Relaxed crystal structures

UPdGa5 (P4/mmm), relaxed in r2SCAN:
{"group": "P4/mmm", "cell": {"a": 4.319, "c": 6.894}, "sites": [["U", "1a", 0, 0, 0], ["Pd", "1b", 0, 0, 0.5], ["Ga", "1c", 0.5, 0.5, 0], ["Ga", "4i", 0, 0.5, 0.2975]]}

NpPtGa5 (P4/mmm), relaxed in r2SCAN:
{"group": "P4/mmm", "cell": {"a": 4.333, "c": 6.867}, "sites": [["Np", "1a", 0, 0, 0], ["Pt", "1b", 0, 0, 0.5], ["Ga", "1c", 0.5, 0.5, 0], ["Ga", "4i", 0, 0.5, 0.2976]]}

Ni3Ga4 (P4/mmm), relaxed in r2SCAN:
{"group": "P4/mmm", "cell": {"a": 4.027, "c": 5.671}, "sites": [["Ni", "1a", 0, 0, 0], ["Ni", "1b", 0, 0, 0.5], ["Ni", "1c", 0.5, 0.5, 0], ["Ga", "4i", 0, 0.5, 0.26]]}

LiPt2Ga4 (P4/mmm), relaxed in r2SCAN:
{"group": "P4/mmm", "cell": {"a": 4.208, "c": 6.163}, "sites": [["Li", "1a", 0, 0, 0], ["Pt", "1b", 0, 0, 0.5], ["Pt", "1c", 0.5, 0.5, 0], ["Ga", "4i", 0, 0.5, 0.2635]]}

LiIrPtGa4 (P4/mmm), relaxed in r2SCAN:
{"group": "P4/mmm", "cell": {"a": 4.154, "c": 6.194}, "sites": [["Li", "1a", 0, 0, 0], ["Pt", "1b", 0, 0, 0.5], ["Ir", "1c", 0.5, 0.5, 0], ["Ga", "4i", 0, 0.5, 0.2568]]}

Pt2CuGa4 (P4/mmm), relaxed in r2SCAN:
{"group": "P4/mmm", "cell": {"a": 4.21, "c": 6.145}, "sites": [["Cu", "1a", 0, 0, 0], ["Pt", "1b", 0, 0, 0.5], ["Pt", "1c", 0.5, 0.5, 0], ["Ga", "4i", 0, 0.5, 0.261]]}

LiIrPtGa4 (P4/mmm), relaxed in r2SCAN:
{"group": "P4/mmm", "cell": {"a": 4.192, "c": 6.113}, "sites": [["Li", "1a", 0, 0, 0], ["Ir", "1b", 0, 0, 0.5], ["Pt", "1c", 0.5, 0.5, 0], ["Ga", "4i", 0, 0.5, 0.2675]]}

LiIr2Ga4 (P4/mmm), relaxed in r2SCAN:
{"group": "P4/mmm", "cell": {"a": 4.221, "c": 5.928}, "sites": [["Li", "1a", 0, 0, 0], ["Ir", "1b", 0, 0, 0.5], ["Ir", "1c", 0.5, 0.5, 0], ["Ga", "4i", 0, 0.5, 0.2616]]}

MgIr2Ga4 (P4/mmm), relaxed in r2SCAN:
{"group": "P4/mmm", "cell": {"a": 4.035, "c": 6.761}, "sites": [["Mg", "1a", 0, 0, 0], ["Ir", "1b", 0, 0, 0.5], ["Ir", "1c", 0.5, 0.5, 0], ["Ga", "4i", 0, 0.5, 0.2752]]}

LiRhIrGa4 (P4/mmm), relaxed in r2SCAN:
{"group": "P4/mmm", "cell": {"a": 4.196, "c": 5.972}, "sites": [["Li", "1a", 0, 0, 0], ["Ir", "1b", 0, 0, 0.5], ["Rh", "1c", 0.5, 0.5, 0], ["Ga", "4i", 0, 0.5, 0.261]]}
